HgAlGa3Sb4Te (Pm)

This crystal was derived from HgGa4Sb4Te (R3m; itself a constructed crystal) by replacing 25% of the Ga by Al in an ordered pattern.

Method
We optimised the atoms and lattice with plane-wave r2SCAN in VASP, keeping the symmetry. For comparison we relaxed it with the hybrid HSE06 (VASP) and PBEsol (VASP).

Computing times, on virtual CPUs of a shared Intel Xeon server
Method | k-points | One run
r2SCAN (VASP) | 5×3×1 | not given
r2SCAN (GPAW) | 5×3×1 | 19 min on 8 CPUs
PBEsol (VASP) | 5×3×1 | not given
HSE06 (VASP) | 4×2×1 | not given
One run is the wall time to compute the 20-atom cell from scratch, at fixed geometry with those k-points, plus any analysis of its bands, orbitals and charges, which differs between methods. Semilocal runs correct the energies, forces and stresses of HSE06 (VASP) for a coarse k-mesh, and a single run's time leaves them out.

Spin-orbit coupling is left out of the properties listed below, though the crystal holds Hg, Sb and Te. The HSE06 k-mesh is coarse, which can put its gap about 0.05 eV off.

Structure
The crystal is monoclinic (Pm). Its primitive cell in POSCAR format:
HgAlGa3Sb4Te
1.0
-2.1997 -3.8101 0
-6.5681 3.7921 -0.0086
2.1716 -1.2538 -18.0643
Ga Al Sb Te Hg
6 2 8 2 2
Direct
0 0.1949 0.5882
0.5 0.6948 0.5885
0 0.4004 0.1982
0.5 0.0931 0.7807
0 0.7992 0.3939
0.5 0.2991 0.3934
0.5 0.9005 0.1977
0 0.5958 0.7846
0 0.0523 0.1509
0.5 0.5497 0.1512
0 0.2458 0.7353
0.5 0.7443 0.7356
0.5 0.9496 0.3459
0 0.4498 0.3456
0 0.8455 0.5407
0.5 0.3458 0.5404
0.5 0.1407 0.9268
0 0.6426 0.9292
0 0.0031 0.0001
0.5 0.4953 0.0005

Properties
Band gap (eV): r2SCAN gives 0.35, HSE06 gives 0.73, PBEsol gives 0.00
Formation energy (eV/atom): r2SCAN gives −0.220, HSE06 gives −0.257, PBEsol gives −0.113
Volume per atom (Å³): r2SCAN gives 30.14, HSE06 gives 30.12, PBEsol gives 29.87
Harmonic-mean electron mass (m_e): r2SCAN gives 0.028

In r2SCAN the gap is direct in this ordered cell; the valence edge is mainly Sb p and Te p; the conduction edge is mainly Ga s and Sb s.